Relaxed structures from a DFT study of Os on C's site in C (Fd-3m)

They can include metastable forms and reference structures, such as a clean host or a free molecule. Learned potentials proposed many of the starting structures, and made any amorphous part.

A periodic cell (C215Os, charge -1, net moment 1 μB), relaxed in HSE06:
216
Lattice="0 0 10.6793 0 -10.6793 0 10.6793 0 0" pbc="T T T"
C 1.98 -4.65 0.2
C 4.158 -6.828 0.319
C 0.44 -10.237 0.444
C 4.008 -10.238 0.443
C 7.572 -10.242 0.445
C 2.228 -8.466 0.448
C 5.822 -8.491 0.446
C 9.341 -8.459 0.444
C 0.435 -6.673 0.444
C 7.568 -6.677 0.443
C 5.797 -4.898 0.448
C 9.339 -4.892 0.442
C 0.395 -3.065 0.444
C 4.004 -3.105 0.444
C 7.567 -3.11 0.444
C 2.222 -1.329 0.442
C 5.79 -1.331 0.444
C 9.331 -1.322 0.445
C 3.117 -9.35 1.337
C 6.693 -9.363 1.332
C 10.217 -9.361 1.338
C 4.939 -7.609 1.319
C 8.455 -7.567 1.335
C 6.68 -5.786 1.337
C 10.23 -5.784 1.334
Os 3.033 -5.702 1.252
C 8.453 -4.002 1.335
C 1.271 -3.941 1.318
C 3.114 -2.221 1.334
C 6.691 -2.208 1.338
C 10.207 -2.197 1.331
C 1.333 -0.444 1.335
C 4.897 -0.446 1.335
C 8.452 -0.442 1.334
C 1.296 -7.612 1.359
C 4.942 -3.965 1.359
C 2.223 -10.238 2.228
C 5.789 -10.238 2.226
C 9.336 -10.241 2.225
C 0.412 -8.489 2.227
C 4.006 -8.464 2.226
C 7.569 -8.459 2.226
C 5.794 -6.675 2.226
C 9.342 -6.677 2.227
C 0.435 -4.894 2.224
C 7.568 -4.893 2.228
C 2.224 -3.105 2.224
C 5.819 -3.082 2.227
C 9.339 -3.109 2.225
C 0.439 -1.33 2.225
C 4.007 -1.333 2.227
C 7.571 -1.327 2.225
C 2.099 -6.828 2.378
C 4.158 -4.769 2.378
C 1.329 -9.359 3.124
C 4.895 -9.349 3.115
C 8.453 -9.347 3.117
C 6.679 -7.565 3.115
C 10.221 -7.572 3.122
C 8.455 -5.785 3.117
C 6.689 -3.999 3.124
C 10.23 -4.005 3.116
C 1.335 -2.221 3.116
C 4.903 -2.212 3.122
C 8.455 -2.222 3.117
C 3.115 -0.446 3.117
C 6.678 -0.444 3.117
C 10.231 -0.446 3.117
C 3.099 -7.609 3.159
C 1.296 -5.809 3.162
C 4.939 -5.769 3.159
C 3.14 -3.965 3.162
C 0.441 -10.24 4.009
C 4.006 -10.238 4.009
C 7.564 -10.234 4.006
C 2.226 -8.491 4.042
C 5.785 -8.454 4.005
C 9.339 -8.459 4.009
C 0.412 -6.677 4.039
C 4.006 -6.675 4.014
C 7.569 -6.676 4.009
C 2.228 -4.898 4.017
C 5.822 -4.896 4.042
C 9.341 -4.894 4.009
C 0.446 -3.116 4.004
C 4.008 -3.082 4.039
C 7.57 -3.111 4.009
C 2.224 -1.331 4.009
C 5.789 -1.329 4.009
C 9.345 -1.335 4.005
C 3.112 -9.363 4.913
C 6.675 -9.344 4.895
C 10.232 -9.347 4.897
C 1.329 -7.574 4.909
C 4.895 -7.565 4.899
C 8.453 -7.567 4.898
C 3.117 -5.786 4.9
C 6.693 -5.782 4.913
C 10.217 -5.788 4.911
C 1.335 -4.005 4.897
C 4.904 -3.999 4.909
C 8.456 -4.003 4.898
C 3.118 -2.208 4.911
C 6.677 -2.223 4.897
C 10.234 -2.225 4.893
C 1.333 -0.446 4.898
C 4.897 -0.444 4.898
C 8.454 -0.445 4.895
C 2.225 -10.241 5.792
C 5.786 -10.234 5.784
C 9.343 -10.235 5.785
C 0.441 -8.459 5.79
C 4.006 -8.459 5.789
C 7.564 -8.456 5.784
C 2.223 -6.677 5.788
C 5.789 -6.676 5.789
C 9.336 -6.675 5.791
C 0.44 -4.894 5.787
C 4.008 -4.893 5.788
C 7.572 -4.895 5.792
C 2.224 -3.11 5.787
C 5.789 -3.111 5.79
C 9.344 -3.113 5.783
C 0.443 -1.335 5.783
C 4.005 -1.327 5.791
C 7.565 -1.334 5.785
C 1.333 -9.347 6.676
C 4.897 -9.347 6.673
C 8.454 -9.345 6.674
C 3.115 -7.567 6.675
C 6.678 -7.567 6.673
C 10.231 -7.567 6.675
C 1.332 -5.785 6.673
C 4.897 -5.785 6.675
C 8.452 -5.784 6.672
C 3.115 -4.002 6.673
C 6.678 -4.003 6.676
C 10.229 -4.002 6.67
C 1.332 -2.22 6.67
C 4.897 -2.222 6.675
C 8.454 -2.224 6.674
C 3.114 -0.442 6.672
C 6.675 -0.445 6.674
C 10.233 -0.444 6.674
C 0.443 -10.233 7.564
C 4.005 -10.241 7.556
C 7.565 -10.235 7.563
C 2.224 -8.459 7.561
C 5.789 -8.459 7.559
C 9.345 -8.455 7.565
C 0.439 -6.675 7.559
C 4.007 -6.677 7.562
C 7.571 -6.675 7.556
C 2.222 -4.892 7.559
C 5.789 -4.894 7.561
C 9.331 -4.895 7.551
C 0.439 -3.109 7.554
C 4.005 -3.109 7.559
C 7.563 -3.113 7.564
C 2.225 -1.322 7.551
C 5.785 -1.335 7.565
C 9.343 -1.333 7.563
C 3.118 -9.361 8.437
C 4.903 -7.572 8.441
C 6.691 -5.788 8.437
C 10.207 -5.781 8.427
C 1.325 -3.994 8.433
C 8.45 -4.002 8.449
C 3.111 -2.197 8.427
C 1.332 -0.44 8.449
C 6.677 -9.347 8.452
C 10.234 -9.343 8.454
C 1.335 -7.565 8.45
C 8.455 -7.567 8.451
C 3.114 -5.784 8.45
C 4.896 -4.005 8.45
C 6.674 -2.225 8.454
C 10.231 -2.221 8.451
C 4.897 -0.446 8.451
C 8.454 -0.444 8.453
C 2.224 -10.237 9.34
C 5.789 -10.24 9.34
C 9.344 -10.233 9.343
C 0.446 -8.454 9.345
C 4.008 -8.489 9.312
C 7.57 -8.459 9.34
C 2.224 -6.673 9.334
C 5.819 -6.677 9.312
C 9.339 -6.675 9.338
C 0.395 -4.894 9.294
C 4.004 -4.894 9.334
C 7.567 -4.894 9.34
C 2.224 -3.065 9.294
C 5.784 -3.116 9.345
C 9.334 -3.109 9.338
C 0.439 -1.325 9.338
C 4.005 -1.33 9.338
C 7.563 -1.335 9.343
C 4.904 -9.359 10.228
C 1.335 -9.347 10.235
C 8.456 -9.348 10.232
C 3.14 -7.612 10.195
C 6.689 -7.574 10.228
C 10.23 -7.565 10.234
C 1.271 -5.767 10.17
C 4.942 -5.809 10.195
C 8.453 -5.785 10.232
C 6.677 -4.005 10.235
C 10.213 -3.994 10.224
C 3.098 -3.941 10.17
C 1.325 -2.204 10.224
C 4.896 -2.221 10.234
C 8.45 -2.22 10.231
C 3.115 -0.444 10.232
C 6.678 -0.446 10.232
C 10.229 -0.44 10.231

A periodic cell (C215Os), relaxed in HSE06:
216
Lattice="0 0 10.6793 0 -10.6793 0 10.6793 0 0" pbc="T T T"
C 4.168 -6.838 0.282
C 2.062 -4.732 0.282
C 0.44 -10.238 0.444
C 4.007 -10.239 0.442
C 7.573 -10.243 0.444
C 2.226 -8.468 0.446
C 5.822 -8.492 0.441
C 9.341 -8.46 0.444
C 0.431 -6.674 0.446
C 7.569 -6.677 0.442
C 5.798 -4.896 0.446
C 9.34 -4.892 0.442
C 0.408 -3.077 0.441
C 4.004 -3.101 0.446
C 7.568 -3.11 0.444
C 2.222 -1.33 0.442
C 5.79 -1.331 0.444
C 9.336 -1.327 0.444
C 3.115 -9.352 1.335
C 6.693 -9.363 1.332
C 10.216 -9.363 1.337
C 4.945 -7.615 1.316
C 8.455 -7.568 1.335
Os 3.115 -5.785 1.335
C 6.682 -5.785 1.335
C 10.227 -5.785 1.335
C 1.285 -3.954 1.316
C 8.455 -4.002 1.335
C 3.115 -2.218 1.335
C 6.693 -2.206 1.337
C 10.216 -2.206 1.332
C 1.332 -0.445 1.335
C 4.898 -0.445 1.335
C 8.455 -0.445 1.335
C 1.285 -7.615 1.353
C 4.945 -3.954 1.353
C 2.222 -10.239 2.227
C 5.79 -10.238 2.225
C 9.336 -10.243 2.225
C 0.408 -8.492 2.228
C 4.004 -8.468 2.224
C 7.568 -8.46 2.225
C 5.798 -6.674 2.224
C 9.34 -6.677 2.227
C 0.431 -4.896 2.224
C 7.569 -4.892 2.227
C 2.226 -3.101 2.224
C 5.822 -3.077 2.228
C 9.341 -3.11 2.225
C 0.44 -1.331 2.225
C 4.007 -1.33 2.227
C 7.573 -1.327 2.225
C 2.062 -6.838 2.388
C 4.168 -4.732 2.388
C 1.326 -9.361 3.123
C 4.896 -9.349 3.116
C 8.452 -9.348 3.117
C 6.679 -7.566 3.116
C 10.218 -7.573 3.123
C 8.455 -5.785 3.118
C 6.691 -3.996 3.123
C 10.23 -4.004 3.116
C 1.334 -2.221 3.116
C 4.903 -2.209 3.123
C 8.457 -2.221 3.117
C 3.115 -0.445 3.118
C 6.678 -0.443 3.117
C 10.231 -0.447 3.117
C 3.096 -7.615 3.165
C 1.285 -5.803 3.165
C 4.945 -5.766 3.165
C 3.133 -3.954 3.165
C 0.44 -10.242 4.01
C 4.005 -10.238 4.01
C 7.564 -10.234 4.006
C 2.221 -8.492 4.042
C 5.784 -8.454 4.004
C 9.337 -8.46 4.01
C 0.408 -6.678 4.042
C 4.004 -6.674 4.018
C 7.568 -6.675 4.01
C 2.226 -4.896 4.018
C 5.822 -4.891 4.042
C 9.341 -4.894 4.01
C 0.445 -3.115 4.004
C 4.008 -3.077 4.042
C 7.572 -3.11 4.01
C 2.224 -1.331 4.01
C 5.79 -1.328 4.01
C 9.345 -1.335 4.006
C 3.112 -9.363 4.913
C 6.675 -9.345 4.895
C 10.231 -9.348 4.898
C 1.326 -7.573 4.911
C 4.896 -7.566 4.899
C 8.452 -7.567 4.898
C 3.115 -5.785 4.902
C 6.693 -5.782 4.913
C 10.216 -5.787 4.913
C 1.334 -4.004 4.899
C 4.903 -3.996 4.911
C 8.457 -4.002 4.898
C 3.117 -2.206 4.913
C 6.678 -2.222 4.898
C 10.234 -2.225 4.895
C 1.332 -0.447 4.898
C 4.897 -0.443 4.898
C 8.455 -0.445 4.896
C 2.224 -10.243 5.793
C 5.786 -10.234 5.784
C 9.343 -10.236 5.786
C 0.44 -8.46 5.792
C 4.005 -8.46 5.788
C 7.564 -8.456 5.784
C 2.222 -6.677 5.789
C 5.79 -6.675 5.788
C 9.336 -6.675 5.793
C 0.44 -4.894 5.788
C 4.007 -4.892 5.789
C 7.573 -4.894 5.793
C 2.224 -3.11 5.788
C 5.79 -3.11 5.792
C 9.345 -3.113 5.784
C 0.443 -1.335 5.784
C 4.006 -1.327 5.793
C 7.566 -1.334 5.786
C 1.332 -9.348 6.677
C 4.897 -9.348 6.672
C 8.455 -9.346 6.675
C 3.115 -7.568 6.675
C 6.678 -7.567 6.672
C 10.231 -7.567 6.677
C 1.332 -5.785 6.675
C 4.898 -5.785 6.675
C 8.455 -5.785 6.675
C 3.115 -4.002 6.675
C 6.678 -4.002 6.677
C 10.231 -4.002 6.672
C 1.332 -2.221 6.672
C 4.897 -2.221 6.677
C 8.455 -2.224 6.675
C 3.115 -0.445 6.675
C 6.676 -0.445 6.675
C 10.233 -0.445 6.675
C 0.443 -10.234 7.565
C 4.006 -10.243 7.556
C 7.566 -10.236 7.563
C 2.224 -8.46 7.561
C 5.79 -8.46 7.557
C 9.345 -8.456 7.565
C 0.44 -6.675 7.561
C 4.007 -6.677 7.56
C 7.573 -6.675 7.556
C 2.222 -4.892 7.56
C 5.79 -4.894 7.561
C 9.336 -4.894 7.556
C 0.44 -3.11 7.557
C 4.005 -3.11 7.561
C 7.564 -3.113 7.565
C 2.224 -1.327 7.556
C 5.786 -1.335 7.565
C 9.343 -1.334 7.563
C 3.118 -9.363 8.436
C 1.334 -7.566 8.45
C 4.903 -7.573 8.438
C 3.115 -5.785 8.447
C 6.693 -5.787 8.436
C 10.216 -5.782 8.436
C 1.326 -3.996 8.438
C 4.896 -4.004 8.45
C 3.112 -2.206 8.436
C 6.678 -9.348 8.451
C 10.234 -9.345 8.454
C 8.457 -7.567 8.451
C 8.452 -4.002 8.451
C 6.675 -2.225 8.454
C 10.231 -2.222 8.451
C 1.332 -0.443 8.451
C 4.897 -0.447 8.451
C 8.455 -0.445 8.453
C 2.224 -10.238 9.339
C 5.79 -10.242 9.339
C 9.345 -10.234 9.343
C 0.445 -8.454 9.345
C 4.008 -8.492 9.307
C 7.572 -8.46 9.339
C 2.226 -6.674 9.331
C 5.822 -6.678 9.307
C 9.341 -6.675 9.339
C 0.408 -4.891 9.307
C 4.004 -4.896 9.331
C 7.568 -4.894 9.339
C 2.221 -3.077 9.307
C 5.784 -3.115 9.345
C 9.337 -3.11 9.339
C 0.44 -1.328 9.339
C 4.005 -1.331 9.339
C 7.564 -1.335 9.343
C 4.903 -9.361 10.226
C 1.334 -9.349 10.233
C 8.457 -9.348 10.232
C 3.133 -7.615 10.184
C 6.691 -7.573 10.226
C 10.23 -7.566 10.233
C 1.285 -5.766 10.184
C 4.945 -5.803 10.184
C 8.455 -5.785 10.231
C 3.096 -3.954 10.184
C 6.679 -4.004 10.233
C 10.218 -3.996 10.226
C 1.326 -2.209 10.226
C 4.896 -2.221 10.233
C 8.452 -2.221 10.232
C 3.115 -0.445 10.231
C 6.678 -0.447 10.232
C 10.231 -0.443 10.232

A periodic cell (C215Os, charge +1, net moment 1 μB), relaxed in HSE06:
216
Lattice="0 0 10.6793 0 -10.6793 0 10.6793 0 0" pbc="T T T"
C 4.182 -6.837 0.283
C 2.048 -4.733 0.283
C 0.44 -10.239 0.444
C 4.008 -10.239 0.442
C 7.573 -10.243 0.444
C 2.223 -8.47 0.448
C 5.825 -8.492 0.439
C 9.339 -8.461 0.444
C 0.422 -6.676 0.444
C 7.572 -6.678 0.442
C 5.808 -4.894 0.444
C 9.337 -4.891 0.442
C 0.404 -3.077 0.439
C 4.007 -3.1 0.448
C 7.57 -3.109 0.444
C 2.222 -1.33 0.442
C 5.79 -1.331 0.444
C 9.336 -1.327 0.444
C 3.115 -9.353 1.335
C 6.694 -9.363 1.333
C 10.215 -9.363 1.336
C 1.277 -7.616 1.348
C 4.952 -7.616 1.322
C 8.455 -7.569 1.335
Os 3.115 -5.785 1.335
C 6.688 -5.785 1.335
C 10.221 -5.785 1.335
C 1.278 -3.954 1.322
C 4.952 -3.954 1.348
C 8.455 -4.001 1.335
C 3.115 -2.217 1.335
C 6.694 -2.206 1.336
C 10.215 -2.206 1.333
C 1.332 -0.445 1.335
C 4.898 -0.445 1.335
C 8.455 -0.445 1.335
C 2.222 -10.239 2.227
C 5.79 -10.239 2.225
C 9.336 -10.243 2.226
C 0.404 -8.492 2.231
C 4.007 -8.47 2.222
C 7.57 -8.461 2.226
C 5.808 -6.676 2.226
C 9.337 -6.678 2.228
C 0.422 -4.894 2.226
C 7.572 -4.891 2.228
C 2.223 -3.1 2.222
C 5.825 -3.077 2.231
C 9.339 -3.109 2.226
C 0.44 -1.331 2.225
C 4.008 -1.33 2.227
C 7.573 -1.327 2.226
C 2.048 -6.837 2.387
C 4.182 -4.733 2.387
C 1.326 -9.36 3.122
C 4.898 -9.35 3.117
C 8.453 -9.349 3.118
C 6.683 -7.568 3.118
C 10.215 -7.574 3.124
C 8.455 -5.785 3.119
C 6.694 -3.995 3.124
C 10.226 -4.001 3.118
C 1.332 -2.22 3.117
C 4.904 -2.21 3.122
C 8.456 -2.22 3.118
C 3.115 -0.445 3.118
C 6.678 -0.443 3.118
C 10.231 -0.447 3.118
C 3.106 -7.607 3.158
C 1.278 -5.798 3.166
C 4.952 -5.771 3.166
C 3.123 -3.962 3.158
C 0.44 -10.241 4.01
C 4.006 -10.238 4.009
C 7.564 -10.235 4.007
C 2.218 -8.487 4.037
C 5.786 -8.455 4.005
C 9.336 -8.461 4.011
C 0.404 -6.681 4.042
C 4.007 -6.672 4.02
C 7.57 -6.676 4.011
C 2.223 -4.898 4.02
C 5.825 -4.889 4.042
C 9.339 -4.894 4.011
C 0.444 -3.114 4.005
C 4.011 -3.083 4.037
C 7.573 -3.109 4.011
C 2.224 -1.332 4.009
C 5.79 -1.328 4.01
C 9.345 -1.335 4.007
C 3.114 -9.36 4.91
C 6.675 -9.345 4.896
C 10.231 -9.348 4.898
C 1.326 -7.572 4.91
C 4.898 -7.567 4.9
C 8.453 -7.568 4.899
C 3.115 -5.785 4.903
C 6.694 -5.783 4.913
C 10.215 -5.786 4.913
C 1.332 -4.003 4.9
C 4.904 -3.998 4.91
C 8.456 -4.002 4.899
C 3.116 -2.21 4.91
C 6.678 -2.221 4.898
C 10.234 -2.224 4.896
C 1.332 -0.447 4.898
C 4.897 -0.443 4.898
C 8.455 -0.445 4.896
C 2.224 -10.241 5.791
C 5.786 -10.234 5.785
C 9.343 -10.236 5.786
C 0.44 -8.46 5.792
C 4.006 -8.459 5.788
C 7.564 -8.457 5.785
C 2.222 -6.677 5.79
C 5.79 -6.675 5.789
C 9.336 -6.676 5.793
C 0.44 -4.894 5.789
C 4.008 -4.892 5.79
C 7.573 -4.894 5.793
C 2.224 -3.111 5.788
C 5.79 -3.109 5.792
C 9.345 -3.113 5.785
C 0.443 -1.335 5.785
C 4.006 -1.328 5.791
C 7.566 -1.333 5.786
C 1.332 -9.348 6.676
C 4.897 -9.348 6.673
C 8.455 -9.346 6.675
C 3.115 -7.568 6.675
C 6.678 -7.568 6.673
C 10.231 -7.568 6.676
C 1.332 -5.785 6.675
C 4.898 -5.785 6.675
C 8.455 -5.785 6.675
C 3.115 -4.002 6.675
C 6.678 -4.002 6.676
C 10.231 -4.002 6.673
C 1.332 -2.221 6.673
C 4.897 -2.221 6.676
C 8.455 -2.223 6.675
C 3.115 -0.445 6.675
C 6.676 -0.445 6.675
C 10.233 -0.445 6.675
C 0.443 -10.234 7.564
C 4.006 -10.241 7.558
C 7.566 -10.236 7.563
C 2.224 -8.459 7.561
C 5.79 -8.46 7.557
C 9.345 -8.457 7.564
C 0.44 -6.675 7.56
C 4.008 -6.677 7.56
C 7.573 -6.676 7.556
C 2.222 -4.892 7.56
C 5.79 -4.894 7.56
C 9.336 -4.894 7.556
C 0.44 -3.109 7.558
C 4.006 -3.111 7.561
C 7.564 -3.113 7.564
C 2.224 -1.328 7.558
C 5.786 -1.335 7.564
C 9.343 -1.333 7.563
C 3.116 -9.36 8.439
C 1.332 -7.567 8.449
C 4.904 -7.572 8.439
C 8.456 -7.568 8.45
C 3.115 -5.785 8.446
C 6.694 -5.786 8.436
C 10.215 -5.783 8.436
C 1.326 -3.998 8.439
C 4.898 -4.003 8.449
C 8.453 -4.002 8.45
C 3.114 -2.21 8.439
C 6.678 -9.348 8.451
C 10.234 -9.345 8.453
C 6.675 -2.224 8.453
C 10.231 -2.221 8.451
C 1.332 -0.443 8.451
C 4.897 -0.447 8.451
C 8.455 -0.445 8.453
C 2.224 -10.238 9.34
C 5.79 -10.241 9.339
C 9.345 -10.235 9.342
C 0.444 -8.455 9.344
C 4.011 -8.487 9.312
C 7.573 -8.461 9.338
C 2.223 -6.672 9.329
C 5.825 -6.681 9.307
C 9.339 -6.676 9.338
C 0.404 -4.889 9.307
C 4.007 -4.898 9.329
C 7.57 -4.894 9.338
C 2.218 -3.083 9.312
C 5.786 -3.114 9.344
C 9.336 -3.109 9.338
C 0.44 -1.328 9.339
C 4.006 -1.332 9.34
C 7.564 -1.335 9.342
C 4.904 -9.36 10.227
C 1.332 -9.35 10.232
C 8.456 -9.349 10.231
C 3.123 -7.607 10.192
C 6.694 -7.574 10.225
C 10.226 -7.568 10.231
C 1.278 -5.771 10.183
C 4.952 -5.798 10.183
C 8.455 -5.785 10.23
C 3.106 -3.962 10.192
C 6.683 -4.001 10.231
C 10.215 -3.995 10.225
C 1.326 -2.21 10.227
C 4.898 -2.22 10.232
C 8.453 -2.22 10.231
C 3.115 -0.445 10.231
C 6.678 -0.447 10.231
C 10.231 -0.443 10.231

A periodic cell (C215Os), relaxed in HSE06:
216
Lattice="0 0 10.6793 0 -10.6793 0 10.6793 0 0" pbc="T T T"
C 4.168 -6.838 0.281
C 2.062 -4.732 0.281
C 0.44 -10.238 0.443
C 4.008 -10.239 0.441
C 7.573 -10.243 0.443
C 2.226 -8.468 0.445
C 5.823 -8.492 0.44
C 9.341 -8.46 0.443
C 0.432 -6.674 0.445
C 7.57 -6.677 0.441
C 5.799 -4.896 0.445
C 9.34 -4.892 0.441
C 0.408 -3.077 0.44
C 4.004 -3.101 0.445
C 7.569 -3.11 0.443
C 2.223 -1.33 0.441
C 5.79 -1.331 0.443
C 9.337 -1.327 0.443
C 3.115 -9.352 1.334
C 6.694 -9.363 1.331
C 10.216 -9.363 1.336
C 4.946 -7.615 1.315
C 8.455 -7.568 1.334
Os 3.115 -5.785 1.334
C 6.682 -5.785 1.334
C 10.227 -5.785 1.334
C 1.285 -3.954 1.315
C 8.455 -4.002 1.334
C 3.115 -2.218 1.334
C 6.694 -2.206 1.336
C 10.216 -2.206 1.331
C 1.332 -0.445 1.334
C 4.898 -0.445 1.334
C 8.455 -0.445 1.334
C 1.285 -7.615 1.352
C 4.946 -3.954 1.352
C 2.223 -10.239 2.226
C 5.79 -10.238 2.224
C 9.337 -10.243 2.224
C 0.408 -8.492 2.227
C 4.004 -8.468 2.223
C 7.569 -8.46 2.224
C 5.799 -6.674 2.223
C 9.34 -6.677 2.226
C 0.432 -4.896 2.223
C 7.57 -4.892 2.226
C 2.226 -3.101 2.223
C 5.823 -3.077 2.227
C 9.341 -3.11 2.224
C 0.44 -1.331 2.224
C 4.008 -1.33 2.226
C 7.573 -1.327 2.224
C 2.062 -6.838 2.387
C 4.168 -4.732 2.387
C 1.327 -9.361 3.122
C 4.896 -9.349 3.115
C 8.453 -9.348 3.116
C 6.679 -7.566 3.115
C 10.218 -7.573 3.122
C 8.455 -5.785 3.117
C 6.691 -3.996 3.122
C 10.23 -4.004 3.115
C 1.334 -2.221 3.115
C 4.904 -2.209 3.122
C 8.457 -2.221 3.116
C 3.115 -0.445 3.117
C 6.679 -0.443 3.116
C 10.231 -0.447 3.116
C 3.097 -7.615 3.164
C 1.285 -5.803 3.164
C 4.946 -5.766 3.164
C 3.134 -3.954 3.164
C 0.44 -10.242 4.009
C 4.006 -10.238 4.009
C 7.565 -10.234 4.005
C 2.222 -8.492 4.041
C 5.785 -8.454 4.003
C 9.338 -8.46 4.009
C 0.408 -6.678 4.041
C 4.004 -6.674 4.017
C 7.569 -6.675 4.009
C 2.226 -4.896 4.017
C 5.823 -4.891 4.041
C 9.341 -4.894 4.009
C 0.446 -3.115 4.003
C 4.009 -3.077 4.041
C 7.572 -3.11 4.009
C 2.225 -1.331 4.009
C 5.79 -1.328 4.009
C 9.345 -1.335 4.005
C 3.113 -9.363 4.912
C 6.675 -9.345 4.894
C 10.232 -9.348 4.897
C 1.327 -7.573 4.91
C 4.896 -7.566 4.898
C 8.453 -7.567 4.897
C 3.115 -5.785 4.901
C 6.694 -5.782 4.912
C 10.216 -5.787 4.912
C 1.334 -4.004 4.898
C 4.904 -3.996 4.91
C 8.457 -4.002 4.897
C 3.118 -2.206 4.912
C 6.678 -2.222 4.897
C 10.235 -2.225 4.894
C 1.333 -0.447 4.897
C 4.898 -0.443 4.897
C 8.455 -0.445 4.895
C 2.225 -10.243 5.792
C 5.787 -10.234 5.783
C 9.344 -10.236 5.785
C 0.44 -8.46 5.791
C 4.006 -8.46 5.787
C 7.565 -8.456 5.783
C 2.223 -6.677 5.788
C 5.79 -6.675 5.787
C 9.337 -6.675 5.792
C 0.44 -4.894 5.787
C 4.008 -4.892 5.788
C 7.573 -4.894 5.792
C 2.225 -3.11 5.787
C 5.79 -3.11 5.791
C 9.345 -3.113 5.783
C 0.444 -1.335 5.783
C 4.006 -1.327 5.792
C 7.566 -1.334 5.785
C 1.333 -9.348 6.676
C 4.898 -9.348 6.671
C 8.455 -9.346 6.673
C 3.115 -7.568 6.673
C 6.679 -7.567 6.671
C 10.231 -7.567 6.676
C 1.332 -5.785 6.673
C 4.898 -5.785 6.673
C 8.455 -5.785 6.673
C 3.115 -4.002 6.673
C 6.679 -4.002 6.676
C 10.231 -4.002 6.671
C 1.333 -2.221 6.671
C 4.898 -2.221 6.676
C 8.455 -2.224 6.673
C 3.115 -0.445 6.673
C 6.676 -0.445 6.673
C 10.233 -0.445 6.673
C 0.444 -10.234 7.564
C 4.006 -10.243 7.555
C 7.566 -10.236 7.562
C 2.225 -8.46 7.56
C 5.79 -8.46 7.556
C 9.345 -8.456 7.564
C 0.44 -6.675 7.56
C 4.008 -6.677 7.559
C 7.573 -6.675 7.555
C 2.223 -4.892 7.559
C 5.79 -4.894 7.56
C 9.337 -4.894 7.555
C 0.44 -3.11 7.556
C 4.006 -3.11 7.56
C 7.565 -3.113 7.564
C 2.225 -1.327 7.555
C 5.787 -1.335 7.564
C 9.344 -1.334 7.562
C 3.118 -9.363 8.435
C 1.334 -7.566 8.449
C 4.904 -7.573 8.437
C 8.457 -7.567 8.45
C 3.115 -5.785 8.446
C 6.694 -5.787 8.435
C 10.216 -5.782 8.435
C 1.327 -3.996 8.437
C 4.896 -4.004 8.449
C 8.453 -4.002 8.45
C 3.113 -2.206 8.435
C 1.333 -0.443 8.45
C 4.898 -0.447 8.45
C 6.678 -9.348 8.45
C 10.235 -9.345 8.453
C 6.675 -2.225 8.453
C 10.232 -2.222 8.45
C 8.455 -0.445 8.452
C 2.225 -10.238 9.338
C 5.79 -10.242 9.338
C 9.345 -10.234 9.342
C 0.446 -8.454 9.344
C 4.009 -8.492 9.306
C 7.572 -8.46 9.338
C 2.226 -6.674 9.33
C 5.823 -6.678 9.306
C 9.341 -6.675 9.338
C 0.408 -4.891 9.306
C 4.004 -4.896 9.33
C 7.569 -4.894 9.338
C 2.222 -3.077 9.306
C 5.785 -3.115 9.344
C 9.338 -3.11 9.338
C 0.44 -1.328 9.338
C 4.006 -1.331 9.338
C 7.565 -1.335 9.342
C 4.904 -9.361 10.225
C 1.334 -9.349 10.232
C 8.457 -9.348 10.231
C 3.134 -7.615 10.183
C 6.691 -7.573 10.225
C 10.23 -7.566 10.232
C 1.285 -5.766 10.183
C 4.946 -5.803 10.183
C 8.455 -5.785 10.23
C 3.097 -3.954 10.183
C 6.679 -4.004 10.232
C 10.218 -3.996 10.225
C 1.327 -2.209 10.225
C 4.896 -2.221 10.232
C 8.453 -2.221 10.231
C 3.115 -0.445 10.23
C 6.679 -0.447 10.231
C 10.231 -0.443 10.231
